Relaxed structures: Pmmn Ag3Sn(001) on Fm-3m LiBr(100)

4 cells of Ag3Sn(001) on 8 of LiBr(100), with [1-10] along [011]; the film is strained by +3.3% and −0.1% in the plane and −1.9% along its normal. The learned potential PET-MAD placed the film on the substrate, for up to three pairs of terminations. DFT then relaxed up to 6 Å on each side of the interface, with the rest of the substrate held and the rest of the film rigid, and the same atoms of each slab alone.

The interface (72 Ag, 56 Br, 56 Li and 24 Sn atoms), relaxed in r2SCAN+rVV10:
208
Lattice="-7.6956 0 0 -3.8478 -15.3912 0 0 0 46.08" pbc="T T F"
Br -9.618 -13.471 6.639
Br -5.77 -13.471 6.639
Br -9.618 -9.624 6.639
Br -5.77 -9.624 6.639
Br -5.77 -5.776 6.639
Br -1.922 -5.776 6.639
Br -5.77 -1.928 6.639
Br -1.922 -1.928 6.639
Li -7.694 -11.542 6.874
Li -3.846 -11.542 6.874
Li -7.694 -7.694 6.874
Li -3.846 -7.694 6.874
Li -7.694 -3.846 6.874
Li -3.846 -3.846 6.874
Li -7.694 0.001 6.874
Li -3.846 0.001 6.874
Li -9.608 -13.46 9.353
Li -5.76 -13.46 9.353
Br -7.694 -11.547 9.437
Br -3.846 -11.547 9.437
Li -9.608 -9.612 9.353
Li -5.76 -9.612 9.353
Br -7.694 -7.699 9.437
Br -3.846 -7.699 9.437
Li -5.76 -5.765 9.353
Li -1.912 -5.765 9.353
Br -7.694 -3.851 9.437
Br -3.846 -3.851 9.437
Li -5.76 -1.917 9.353
Li -1.912 -1.917 9.353
Br -7.694 -0.003 9.437
Br -3.846 -0.003 9.437
Br -9.62 -13.467 12.12
Br -5.772 -13.467 12.12
Li -7.696 -11.543 12.12
Li -3.848 -11.543 12.12
Br -9.619 -9.62 12.12
Br -5.772 -9.62 12.12
Li -7.696 -7.696 12.12
Li -3.848 -7.696 12.12
Br -5.772 -5.772 12.12
Br -1.924 -5.772 12.12
Li -7.696 -3.848 12.12
Li -3.848 -3.848 12.12
Br -5.772 -1.924 12.12
Br -1.924 -1.924 12.12
Li -3.848 0 12.12
Li 0 0 12.12
Li -9.62 -13.467 14.84
Li -5.772 -13.467 14.84
Br -7.696 -11.543 14.84
Br -3.848 -11.543 14.84
Li -9.619 -9.62 14.84
Li -5.772 -9.62 14.84
Br -7.696 -7.696 14.84
Br -3.848 -7.696 14.84
Li -5.772 -5.772 14.84
Li -1.924 -5.772 14.84
Br -7.696 -3.848 14.84
Br -3.848 -3.848 14.84
Li -5.772 -1.924 14.84
Li -1.924 -1.924 14.84
Br -3.848 0 14.84
Br 0 0 14.84
Br -9.62 -13.467 17.561
Br -5.772 -13.467 17.561
Li -7.696 -11.543 17.561
Li -3.848 -11.543 17.561
Br -9.619 -9.62 17.561
Br -5.772 -9.62 17.561
Li -7.696 -7.696 17.561
Li -3.848 -7.696 17.561
Br -5.772 -5.772 17.561
Br -1.924 -5.772 17.561
Li -7.696 -3.848 17.561
Li -3.848 -3.848 17.561
Br -5.772 -1.924 17.561
Br -1.924 -1.924 17.561
Li -3.848 0 17.561
Li 0 0 17.561
Br -7.69 -15.382 20.256
Li -9.629 -13.463 20.288
Li -5.763 -13.457 20.283
Br -7.702 -11.539 20.257
Br -3.866 -11.527 20.262
Li -9.628 -9.612 20.282
Li -5.799 -9.617 20.283
Br -7.711 -7.684 20.27
Br -3.861 -7.691 20.264
Li -5.774 -5.764 20.289
Li -1.928 -5.764 20.267
Br -7.689 -3.839 20.263
Br -3.837 -3.845 20.27
Li -5.749 -1.911 20.28
Li -1.919 -1.916 20.288
Br -7.679 -0.003 20.264
Li -7.674 -15.359 22.857
Li -7.721 -11.557 22.861
Li -3.843 -11.51 22.874
Li -7.701 -7.673 22.892
Li -3.867 -7.69 22.863
Br -5.777 -5.757 22.945
Li -7.691 -3.836 22.861
Li -3.85 -3.846 22.894
Li -0.006 -0.013 22.881
Br -9.637 -13.48 22.992
Br -5.75 -13.431 22.986
Br -9.651 -9.591 22.951
Br -1.9 -1.928 22.956
Br -5.847 -9.634 23.084
Br -1.93 -5.761 23.103
Br -5.702 -1.884 23.079
Sn -6.292 -15.33 26.084
Sn -9.179 -11.471 26.085
Ag -6.756 -9.563 26.122
Sn -4.364 -7.62 26.069
Ag -1.963 -5.705 26.103
Sn -7.259 -3.788 26.065
Ag -4.866 -1.848 26.115
Ag -3.889 -13.399 26.17
Ag -8.909 -14.35 26.766
Ag -6.567 -12.454 26.768
Ag -4.08 -10.501 26.776
Ag -9.422 -8.596 26.77
Ag -6.989 -6.665 26.773
Ag -4.633 -4.746 26.773
Ag -2.201 -2.814 26.77
Ag -7.542 -0.908 26.774
Ag -7.981 -10.512 28.546
Ag -5.547 -8.574 28.517
Ag -3.174 -6.671 28.52
Ag -8.449 -4.736 28.518
Ag -6.077 -2.834 28.513
Ag -3.645 -0.898 28.544
Ag -5.121 -14.377 28.552
Ag -10.353 -12.424 28.555
Sn -10.146 -15.328 29.245
Sn -5.328 -11.47 29.244
Ag -7.737 -13.4 29.302
Ag -2.921 -9.543 29.301
Sn -8.213 -7.621 29.266
Ag -5.812 -5.703 29.299
Sn -3.412 -3.785 29.267
Ag -1.009 -1.864 29.301
Sn -6.293 -15.322 31.082
Ag -3.888 -13.397 31.083
Sn -9.179 -11.474 31.082
Ag -6.774 -9.549 31.083
Sn -4.37 -7.626 31.082
Ag -1.964 -5.701 31.083
Sn -7.255 -3.779 31.082
Ag -4.85 -1.853 31.083
Ag -8.938 -14.353 31.907
Ag -6.539 -12.442 31.906
Ag -4.128 -10.505 31.907
Ag -9.425 -8.594 31.906
Ag -7.014 -6.657 31.907
Ag -4.615 -4.747 31.906
Ag -2.204 -2.81 31.907
Ag -7.501 -0.899 31.906
Ag -5.087 -14.354 33.58
Ag -10.383 -12.441 33.58
Ag -7.973 -10.506 33.58
Ag -5.574 -8.593 33.58
Ag -3.163 -6.658 33.58
Ag -8.46 -4.746 33.58
Ag -6.049 -2.81 33.58
Ag -3.65 -0.898 33.58
Sn -10.143 -15.323 34.404
Ag -7.737 -13.4 34.402
Sn -5.333 -11.475 34.404
Ag -2.928 -9.552 34.402
Sn -8.219 -7.627 34.404
Ag -5.814 -5.704 34.402
Sn -3.409 -3.78 34.404
Ag -1.004 -1.857 34.402
Sn -6.294 -15.321 36.151
Ag -3.889 -13.394 36.17
Sn -9.18 -11.473 36.151
Ag -6.775 -9.546 36.17
Sn -4.37 -7.626 36.151
Ag -1.966 -5.698 36.17
Sn -7.256 -3.778 36.151
Ag -4.852 -1.85 36.17
Ag -8.972 -14.378 36.94
Ag -6.503 -12.414 36.939
Ag -4.163 -10.53 36.94
Ag -9.389 -8.566 36.939
Ag -7.049 -6.683 36.94
Ag -4.58 -4.718 36.939
Ag -2.239 -2.835 36.94
Ag -7.465 -0.87 36.939
Ag -5.052 -14.334 38.688
Ag -10.423 -12.453 38.69
Ag -7.938 -10.487 38.688
Ag -5.614 -8.605 38.69
Ag -3.128 -6.639 38.688
Ag -8.499 -4.757 38.69
Ag -6.014 -2.791 38.688
Ag -3.69 -0.909 38.69
Ag -7.737 -13.394 39.284
Ag -2.927 -9.547 39.284
Ag -5.813 -5.699 39.284
Ag -1.004 -1.851 39.284
Sn -10.145 -15.312 39.531
Sn -5.336 -11.464 39.531
Sn -8.222 -7.617 39.531
Sn -3.412 -3.769 39.531

The strained slab of Pmmn Ag3Sn(001) alone (72 Ag and 24 Sn atoms), relaxed in r2SCAN+rVV10:
96
Lattice="-7.6956 0 0 -3.8478 -15.3912 0 0 0 26.88" pbc="T T F"
Sn -6.298 -15.32 6.697
Sn -9.182 -11.471 6.697
Sn -4.372 -7.623 6.697
Sn -7.26 -3.777 6.697
Ag -3.893 -13.395 6.9
Ag -6.777 -9.548 6.899
Ag -1.969 -5.7 6.899
Ag -4.856 -1.851 6.899
Ag -8.899 -14.33 7.471
Ag -6.583 -12.461 7.472
Ag -4.087 -10.481 7.471
Ag -9.466 -8.612 7.471
Ag -6.974 -6.635 7.47
Ag -4.658 -4.764 7.47
Ag -2.167 -2.788 7.471
Ag -7.546 -0.918 7.471
Ag -5.131 -14.39 9.235
Ag -10.348 -12.402 9.234
Ag -8.015 -10.542 9.235
Ag -5.538 -8.554 9.234
Ag -3.205 -6.694 9.235
Ag -8.425 -4.707 9.234
Ag -6.092 -2.847 9.234
Ag -3.616 -0.86 9.235
Sn -10.145 -15.32 9.926
Sn -5.334 -11.472 9.926
Sn -8.22 -7.624 9.926
Sn -3.411 -3.777 9.927
Ag -7.739 -13.398 10.008
Ag -2.929 -9.549 10.007
Ag -5.815 -5.702 10.006
Ag -1.006 -1.855 10.007
Sn -6.295 -15.322 11.778
Ag -3.89 -13.397 11.78
Sn -9.181 -11.475 11.778
Ag -6.776 -9.549 11.78
Sn -4.371 -7.627 11.778
Ag -1.966 -5.702 11.78
Sn -7.257 -3.779 11.778
Ag -4.852 -1.854 11.78
Ag -8.939 -14.354 12.603
Ag -6.54 -12.443 12.602
Ag -4.13 -10.506 12.603
Ag -9.426 -8.595 12.602
Ag -7.015 -6.658 12.603
Ag -4.616 -4.747 12.602
Ag -2.206 -2.81 12.603
Ag -7.502 -0.899 12.602
Ag -5.089 -14.354 14.276
Ag -10.385 -12.442 14.276
Ag -7.975 -10.506 14.276
Ag -5.575 -8.594 14.276
Ag -3.165 -6.659 14.276
Ag -8.461 -4.746 14.276
Ag -6.051 -2.811 14.276
Ag -3.652 -0.898 14.276
Sn -10.144 -15.323 15.1
Ag -7.739 -13.4 15.098
Sn -5.335 -11.476 15.1
Ag -2.929 -9.553 15.098
Sn -8.22 -7.628 15.1
Ag -5.815 -5.705 15.098
Sn -3.411 -3.78 15.1
Ag -1.006 -1.857 15.098
Sn -6.296 -15.322 16.847
Sn -9.181 -11.474 16.847
Sn -4.372 -7.626 16.847
Sn -7.258 -3.778 16.847
Ag -3.891 -13.394 16.866
Ag -6.777 -9.546 16.866
Ag -1.967 -5.699 16.866
Ag -4.853 -1.851 16.866
Ag -8.974 -14.379 17.636
Ag -6.505 -12.414 17.635
Ag -4.164 -10.531 17.636
Ag -9.391 -8.566 17.635
Ag -7.05 -6.683 17.636
Ag -4.581 -4.719 17.635
Ag -2.24 -2.836 17.636
Ag -7.467 -0.871 17.635
Ag -5.054 -14.335 19.384
Ag -10.425 -12.453 19.386
Ag -7.94 -10.487 19.384
Ag -5.615 -8.606 19.386
Ag -3.13 -6.639 19.384
Ag -8.501 -4.758 19.386
Ag -6.016 -2.792 19.384
Ag -3.691 -0.91 19.386
Ag -7.739 -13.395 19.98
Ag -2.929 -9.547 19.98
Ag -5.815 -5.699 19.98
Ag -1.005 -1.852 19.98
Sn -10.147 -15.313 20.227
Sn -5.338 -11.465 20.227
Sn -8.223 -7.617 20.227
Sn -3.414 -3.769 20.227
